Relaxed point defects in ZnSiO3 (Pbca)

Each is one defect in a periodic cell, named by the atoms that it adds and removes. Nearby atoms may have rearranged, and its site needn't be the most stable one. Unless it was free, the lattice is the bulk crystal's, which may come from another functional.

F in place of one O atom (FO95Si32Zn32, atomic moments summing to 0.6 μB), relaxed in HSE06:
160
Lattice="-10.5894 0 0 -5.2947 0 9.1985 0 18.2027 0" pbc="T T T"
Zn -5.77 11.49 0.037
Zn -7.466 2.248 0.129
Zn -2.165 2.241 0.131
O -8.584 5.696 0.064
O -3.285 5.667 0.054
O -6.375 7.91 0.126
O -1.149 7.896 0.114
O -9.968 14.789 0.065
O -4.674 14.797 0.081
O -6.834 16.989 0.148
O -1.536 16.99 0.145
Zn -0.479 11.358 0.155
Zn -10.122 2.29 1.309
Zn -4.831 2.29 1.305
Zn -8.381 11.434 1.272
O -6.475 1.137 1.497
O -1.172 1.135 1.494
O -8.443 3.38 1.514
O -3.144 3.368 1.525
Si -8.427 5.006 1.51
Si -3.128 4.993 1.51
Si -1.481 8.622 1.518
Si -6.743 8.655 1.513
O -6.732 10.283 1.487
O -1.493 10.252 1.502
Zn -3.045 11.542 1.485
O -10.102 12.484 1.547
Si -10.1 14.111 1.519
Si -4.81 14.131 1.539
Si -6.461 17.711 1.535
Si -1.165 17.71 1.535
O -4.78 12.498 1.582
O -2.952 8.139 2.029
O -8.244 8.187 1.969
O -10.252 17.257 1.99
O -4.955 17.268 1.988
O -7.069 5.514 2.234
O -1.77 5.51 2.22
O -11.453 14.629 2.246
O -4.424 5.51 2.347
O -6.155 14.65 2.275
O -9.713 5.514 2.371
O -8.812 14.64 2.365
O -3.502 14.643 2.366
O -10.89 8.169 2.559
O -5.603 8.185 2.595
O -7.601 17.264 2.623
O -2.309 17.265 2.62
Si -9.398 8.623 3.048
O -9.119 1.134 3.096
O -3.822 1.138 3.112
O -11.089 3.375 3.071
O -5.79 3.365 3.057
Si -11.074 5.001 3.08
Si -5.775 4.991 3.076
Si -4.107 8.623 3.081
O -9.406 10.246 3.123
O -4.074 10.251 3.128
O -7.442 12.501 3.073
O -2.136 12.506 3.125
Si -7.462 14.123 3.095
Si -2.153 14.139 3.108
Si -9.108 17.709 3.071
Si -3.812 17.713 3.075
Zn -5.754 11.391 3.237
Zn -7.469 2.274 3.281
Zn -2.185 2.296 3.291
Zn -11.031 11.404 3.331
O -9.05 7.877 4.433
Zn -10.112 2.24 4.458
Zn -4.819 2.248 4.468
O -11.235 5.681 4.531
O -5.919 5.658 4.531
O -3.767 7.89 4.474
Zn -8.396 11.381 4.452
Zn -3.128 11.361 4.546
O -9.474 17 4.468
O -4.187 16.992 4.464
O -12.604 14.818 4.553
O -7.326 14.794 4.552
O -11.714 1.23 4.741
O -6.41 1.21 4.741
O -8.567 3.384 4.651
O -3.29 3.425 4.652
Zn -7.461 6.83 4.697
Zn -12.764 6.854 4.738
O -6.803 10.316 4.69
O -9.952 12.524 4.684
O -4.679 12.523 4.662
Zn -5.786 15.96 4.731
O -12.094 10.337 4.775
Zn -11.068 15.975 4.758
Zn -10.12 6.781 5.873
Zn -4.829 6.787 5.894
Zn -13.718 15.922 5.923
Zn -8.412 15.906 5.918
O -6.449 7.951 6.035
Si -12.08 0.508 6.132
Si -6.785 0.493 6.133
Si -13.719 4.091 6.108
Si -8.416 4.068 6.098
O -13.734 5.717 6.129
O -8.427 5.688 6.078
O -11.767 7.962 6.095
Si -6.436 9.574 6.064
Si -10.135 13.207 6.133
Si -4.849 13.204 6.111
O -10.096 14.837 6.144
O -4.831 14.832 6.129
O -12.071 17.09 6.092
O -6.778 17.069 6.099
Si -11.768 9.587 6.162
O -8.288 0.943 6.588
O -13.587 0.951 6.587
O -4.964 10.043 6.577
O -10.267 10.026 6.681
O -12.36 3.568 6.817
O -7.062 3.564 6.832
O -11.534 12.743 6.803
O -6.203 12.685 6.841
O -9.713 3.576 6.955
O -4.414 3.572 6.966
O -14.144 12.703 6.962
O -8.849 12.687 6.989
O -7.617 10.005 7.125
O -5.644 0.948 7.218
O -10.934 0.956 7.216
O -12.936 10.047 7.198
O -9.12 7.824 7.56
Si -9.054 9.426 7.554
O -12.775 14.884 7.632
Si -14.729 0.497 7.672
Si -9.433 0.498 7.672
Si -11.074 4.081 7.674
Si -5.772 4.08 7.683
O -11.105 5.707 7.668
O -5.784 5.709 7.669
O -14.423 7.965 7.72
Si -14.423 9.591 7.674
Si -7.49 13.194 7.703
Si -12.806 13.254 7.693
O -7.458 14.821 7.701
O -14.723 17.074 7.709
O -9.427 17.075 7.715
Zn -7.472 6.729 7.879
Zn -12.778 6.815 7.897
Zn -11.065 15.914 7.899
Zn -5.769 15.902 7.896
O -14.357 1.216 9.062
O -9.061 1.219 9.062
O -11.225 3.41 9.129
O -5.93 3.415 9.139
Zn -10.13 6.804 9.059
Zn -15.42 6.864 9.073
F -9.13 9.807 9.123
O -14.779 10.323 9.061
O -7.338 12.491 9.148
Zn -13.729 15.96 9.075
Zn -8.432 15.963 9.077
O -12.7 12.686 9.189
